Relaxed structures from a DFT study of Mo((CH3)3CN)2Cl2 adsorbed on Mo(110) precovered with 6.8 N per nm²

They can include metastable forms and reference structures, such as a clean host or a free molecule. Learned potentials proposed many of the starting structures, and made any amorphous part.

A slab (C8Cl2H18Mo101N14), relaxed in rev-vdW-DF2 with the first 50 atoms held:
143
Lattice="13.6343 0 0 -4.5448 12.8545 0 0 0 25" pbc="T T F"
Mo 0 0 6
Mo 2.727 0 6
Mo 5.454 0 6
Mo 8.181 0 6
Mo 10.907 0 6
Mo -0.909 2.571 6
Mo 1.818 2.571 6
Mo 4.545 2.571 6
Mo 7.272 2.571 6
Mo 9.998 2.571 6
Mo -1.818 5.142 6
Mo 0.909 5.142 6
Mo 3.636 5.142 6
Mo 6.363 5.142 6
Mo 9.089 5.142 6
Mo -2.727 7.713 6
Mo 0 7.713 6
Mo 2.727 7.713 6
Mo 5.454 7.713 6
Mo 8.181 7.713 6
Mo -3.636 10.284 6
Mo -0.909 10.284 6
Mo 1.818 10.284 6
Mo 4.545 10.284 6
Mo 7.272 10.284 6
Mo 0.909 1.286 8.226
Mo 3.636 1.286 8.226
Mo 6.363 1.286 8.226
Mo 9.089 1.286 8.226
Mo 11.816 1.286 8.226
Mo 0 3.856 8.226
Mo 2.727 3.856 8.226
Mo 5.454 3.856 8.226
Mo 8.181 3.856 8.226
Mo 10.907 3.856 8.226
Mo -0.909 6.427 8.226
Mo 1.818 6.427 8.226
Mo 4.545 6.427 8.226
Mo 7.272 6.427 8.226
Mo 9.999 6.427 8.226
Mo -1.818 8.998 8.226
Mo 0.909 8.998 8.226
Mo 3.636 8.998 8.226
Mo 6.363 8.998 8.226
Mo 9.089 8.998 8.226
Mo -2.727 11.569 8.226
Mo 0 11.569 8.226
Mo 2.727 11.569 8.226
Mo 5.454 11.569 8.226
Mo 8.181 11.569 8.226
Mo -1.814 12.849 10.337
Mo 8.173 0.002 10.392
Mo -0.902 2.609 10.45
Mo 4.593 2.597 10.436
Mo 10.019 2.588 10.419
Mo 9.104 5.124 10.438
Mo -1.807 5.16 10.433
Mo 2.709 7.729 10.416
Mo 5.429 7.702 10.44
Mo 8.127 7.657 10.408
Mo 1.788 10.26 10.443
Mo 9.967 10.279 10.4
Mo 0.007 0 10.506
Mo 10.896 0.01 10.519
Mo 7.285 2.523 10.45
Mo 1.835 2.564 10.513
Mo 3.625 5.13 10.461
Mo 6.369 5.127 10.485
Mo 0.902 5.153 10.458
Mo -2.712 7.727 10.463
Mo -0.002 7.718 10.468
Mo -0.935 10.277 10.497
Mo 4.548 10.307 10.47
Mo 7.253 10.304 10.457
Mo 0.957 12.826 10.456
Mo 3.701 1.242 12.448
Mo 8.938 8.764 12.535
Mo -2.743 11.853 12.54
Mo 12.085 1.333 12.582
Mo 8.151 3.848 12.602
Mo 4.571 6.393 12.582
Mo 9.959 6.422 12.633
Mo 3.547 8.947 12.606
Mo -0.125 11.578 12.637
Mo 6.485 1.212 12.704
Mo 9.283 1.499 12.694
Mo 5.521 3.789 12.744
Mo 0.128 3.911 12.69
Mo 11.039 3.884 12.749
Mo 1.832 6.429 12.726
Mo -2.11 9.162 12.736
Mo 8.124 11.261 12.738
Mo 2.527 11.374 12.712
Mo 5.234 11.659 12.696
N 0.07 0.151 12.783
Mo 2.946 3.944 12.775
Mo 7.288 6.418 12.758
Mo -1.022 6.515 12.798
Mo 6.248 9.001 12.792
Mo 0.733 9.017 12.854
Mo 1.242 1.652 13.32
N 9.927 10.243 13.445
N 3.676 12.838 13.386
N 10.735 2.2 13.749
N 8.728 5.341 13.72
N 1.525 4.832 13.786
N -1.3 4.892 13.798
N 5.881 7.357 13.751
N 2.339 8.023 13.752
N -0.797 8.173 13.78
N 6.555 10.703 13.761
N 1.229 10.622 13.88
N 4.467 3.854 14.589
Mo 3.76 2.023 14.722
Cl -1.292 12.075 14.832
N 1.827 1.962 15.139
H 4.145 6.599 15.148
Cl 5.987 1.178 15.262
H 6.552 5.638 15.298
H 12.753 1.323 15.356
H -4.406 12.731 15.699
H 6.799 3.982 15.921
C 4.71 4.61 15.883
H 2.8 5.665 15.856
C 3.873 5.888 15.939
H -0.138 3.595 16.011
C 6.206 4.903 16.031
C -0.19 0.857 16.079
C 1.007 1.773 16.377
C 0.476 3.15 16.808
H 4.058 6.404 16.894
H 12.873 0.688 17.004
H 3.221 3.5 17.027
H 1.288 3.854 17.037
H 6.399 5.319 17.032
C 4.289 3.742 17.079
H 2.149 0.098 17.191
H 4.887 2.821 17.163
C 1.84 1.11 17.486
H 2.737 1.687 17.744
H -0.145 3.037 17.709
H 4.444 4.311 18.009
H 1.227 1.027 18.395

A slab (C8Cl2H18Mo101N14), relaxed in rev-vdW-DF2 with the first 50 atoms held:
143
Lattice="13.6343 0 0 -4.5448 12.8545 0 0 0 25" pbc="T T F"
Mo 0 0 6
Mo 2.727 0 6
Mo 5.454 0 6
Mo 8.181 0 6
Mo 10.907 0 6
Mo -0.909 2.571 6
Mo 1.818 2.571 6
Mo 4.545 2.571 6
Mo 7.272 2.571 6
Mo 9.998 2.571 6
Mo -1.818 5.142 6
Mo 0.909 5.142 6
Mo 3.636 5.142 6
Mo 6.363 5.142 6
Mo 9.089 5.142 6
Mo -2.727 7.713 6
Mo 0 7.713 6
Mo 2.727 7.713 6
Mo 5.454 7.713 6
Mo 8.181 7.713 6
Mo -3.636 10.284 6
Mo -0.909 10.284 6
Mo 1.818 10.284 6
Mo 4.545 10.284 6
Mo 7.272 10.284 6
Mo 0.909 1.286 8.226
Mo 3.636 1.286 8.226
Mo 6.363 1.286 8.226
Mo 9.089 1.286 8.226
Mo 11.816 1.286 8.226
Mo 0 3.856 8.226
Mo 2.727 3.856 8.226
Mo 5.454 3.856 8.226
Mo 8.181 3.856 8.226
Mo 10.907 3.856 8.226
Mo -0.909 6.427 8.226
Mo 1.818 6.427 8.226
Mo 4.545 6.427 8.226
Mo 7.272 6.427 8.226
Mo 9.999 6.427 8.226
Mo -1.818 8.998 8.226
Mo 0.909 8.998 8.226
Mo 3.636 8.998 8.226
Mo 6.363 8.998 8.226
Mo 9.089 8.998 8.226
Mo -2.727 11.569 8.226
Mo 0 11.569 8.226
Mo 2.727 11.569 8.226
Mo 5.454 11.569 8.226
Mo 8.181 11.569 8.226
Mo 8.159 0.004 10.421
Mo 2.769 0.052 10.425
Mo 7.291 2.519 10.403
Mo 9.998 2.536 10.439
Mo 6.343 5.118 10.444
Mo 9.085 5.09 10.442
Mo 0.93 5.174 10.436
Mo -2.708 7.741 10.423
Mo 5.426 7.706 10.437
Mo 8.155 7.658 10.416
Mo 1.78 10.311 10.425
Mo 4.568 10.253 10.449
Mo 9.992 10.292 10.42
Mo -0.905 10.359 10.435
Mo 0.953 12.853 10.417
Mo 1.812 2.618 10.478
Mo 4.57 2.567 10.458
Mo 12.715 2.552 10.473
Mo 3.63 5.15 10.451
Mo 2.733 7.745 10.472
Mo -0.019 7.757 10.519
Mo 7.3 10.245 10.49
Mo -4.534 12.83 10.481
Mo 6.346 12.804 10.464
Mo -1.82 5.19 10.551
Mo 11.921 1 12.612
Mo 3.742 1.307 12.589
Mo 5.565 3.775 12.564
Mo 8.116 3.762 12.628
Mo -0.039 4.109 12.62
Mo 7.261 6.398 12.551
Mo 9.126 8.63 12.584
Mo 3.55 9.063 12.609
Mo -1.94 9.389 12.602
Mo 5.411 11.508 12.596
Mo 2.702 11.594 12.563
Mo -2.739 11.905 12.577
Mo 9.053 1.177 12.702
Mo 10.816 3.448 12.678
Mo 1.778 6.5 12.661
Mo 0.89 9.12 12.724
Mo 1.108 1.683 12.755
N 11.805 5.147 12.833
Mo 9.936 6.107 12.78
Mo 4.555 6.451 12.845
Mo 6.287 8.886 12.792
Mo -0.053 11.624 12.83
N -0.004 0.049 12.925
Mo 6.383 1.306 12.89
Mo 2.888 3.987 12.861
Mo -1.01 6.968 12.894
Mo 8.166 11.098 12.864
N 9.974 10.305 13.409
N 10.833 7.733 13.502
N 1.321 4.852 13.729
N 10.61 1.901 13.774
N 4.438 4.788 13.83
N 8.47 5.312 13.762
N 4.838 8.058 13.837
N 2.517 2.273 13.874
N 0.506 7.526 13.867
N 6.689 10.537 13.874
N -0.199 11.622 14.845
Mo 1.62 12.25 14.784
Cl 4.304 12.384 14.758
N 6.28 1.337 14.886
Cl 2.405 9.77 14.889
H 6.67 4.095 15.22
H -2.062 9.571 15.159
H -2.929 11.918 15.25
H 8.179 3.171 15.523
H 4.446 3.121 15.77
C 7.177 3.41 15.913
H -0.489 9.144 15.905
H 2.551 0.363 16.041
C -1.379 9.784 15.994
C -1 11.268 16.036
C 6.361 2.141 16.127
C -2.253 12.151 16.089
C 4.932 2.52 16.55
H 4.317 1.627 16.725
H 7.306 3.947 16.866
H -1.919 9.509 16.914
H 8.121 1.16 16.978
H -2.815 11.959 17.017
C 7.057 1.301 17.216
H 6.594 0.309 17.339
H 0.786 10.935 17.263
C -0.157 11.507 17.301
H 0.062 12.573 17.441
H 4.962 3.112 17.478
H 6.986 1.811 18.188
H -0.707 11.164 18.19

A slab (Mo100N12), relaxed in rev-vdW-DF2 with the first 50 atoms held:
112
Lattice="13.6343 0 0 -4.5448 12.8545 0 0 0 25" pbc="T T F"
Mo 0 0 6
Mo 2.727 0 6
Mo 5.454 0 6
Mo 8.181 0 6
Mo 10.907 0 6
Mo -0.909 2.571 6
Mo 1.818 2.571 6
Mo 4.545 2.571 6
Mo 7.272 2.571 6
Mo 9.998 2.571 6
Mo -1.818 5.142 6
Mo 0.909 5.142 6
Mo 3.636 5.142 6
Mo 6.363 5.142 6
Mo 9.089 5.142 6
Mo -2.727 7.713 6
Mo 0 7.713 6
Mo 2.727 7.713 6
Mo 5.454 7.713 6
Mo 8.181 7.713 6
Mo -3.636 10.284 6
Mo -0.909 10.284 6
Mo 1.818 10.284 6
Mo 4.545 10.284 6
Mo 7.272 10.284 6
Mo 0.909 1.286 8.226
Mo 3.636 1.286 8.226
Mo 6.363 1.286 8.226
Mo 9.089 1.286 8.226
Mo 11.816 1.286 8.226
Mo 0 3.856 8.226
Mo 2.727 3.856 8.226
Mo 5.454 3.856 8.226
Mo 8.181 3.856 8.226
Mo 10.907 3.856 8.226
Mo -0.909 6.427 8.226
Mo 1.818 6.427 8.226
Mo 4.545 6.427 8.226
Mo 7.272 6.427 8.226
Mo 9.999 6.427 8.226
Mo -1.818 8.998 8.226
Mo 0.909 8.998 8.226
Mo 3.636 8.998 8.226
Mo 6.363 8.998 8.226
Mo 9.089 8.998 8.226
Mo -2.727 11.569 8.226
Mo 0 11.569 8.226
Mo 2.727 11.569 8.226
Mo 5.454 11.569 8.226
Mo 8.181 11.569 8.226
Mo 0.019 0.005 10.413
Mo 2.732 0.043 10.416
Mo 7.308 2.522 10.428
Mo 1.862 2.612 10.401
Mo 4.593 2.559 10.436
Mo 10.032 2.57 10.429
Mo -1.807 5.147 10.443
Mo 3.626 5.14 10.435
Mo 9.114 5.125 10.439
Mo 2.704 7.729 10.442
Mo 8.121 7.658 10.418
Mo 1.789 10.26 10.445
Mo 9.968 10.297 10.423
Mo 3.654 12.843 10.384
Mo -0.905 2.583 10.5
Mo 6.369 5.124 10.469
Mo 0.886 5.166 10.477
Mo -2.72 7.725 10.461
Mo -0.007 7.722 10.48
Mo 5.425 7.704 10.45
Mo -0.954 10.289 10.504
Mo 4.545 10.309 10.486
Mo 7.245 10.282 10.457
Mo 0.928 12.83 10.465
Mo 6.387 12.85 10.558
Mo 3.766 1.318 12.615
Mo 6.471 1.255 12.574
Mo 1.173 1.468 12.59
Mo 2.941 3.793 12.638
Mo 5.536 3.855 12.571
Mo 8.194 3.863 12.598
Mo 4.595 6.357 12.613
Mo 9.951 6.428 12.63
Mo 8.92 8.78 12.555
Mo 3.517 8.953 12.644
Mo -0.204 11.641 12.612
Mo -2.842 11.782 12.648
Mo 12.14 1.185 12.711
Mo 9.298 1.52 12.709
Mo 0.191 3.932 12.699
Mo 2.476 11.371 12.716
Mo 5.186 11.657 12.722
Mo 11.056 3.87 12.766
Mo 1.913 6.405 12.775
Mo 7.273 6.418 12.817
Mo -1.032 6.486 12.802
Mo 0.709 9.016 12.83
Mo 6.226 8.988 12.803
Mo -2.123 9.137 12.759
Mo 8.074 11.309 12.795
N 8.124 0.048 13.32
N 0.037 0.068 13.452
N 9.911 10.191 13.543
N 10.808 2.155 13.744
N 8.725 5.359 13.739
N -1.258 4.843 13.804
N 1.647 4.759 13.763
N 5.824 7.344 13.797
N 2.273 8.041 13.775
N -0.806 8.145 13.78
N 1.075 10.691 13.843
N 6.503 10.681 13.772
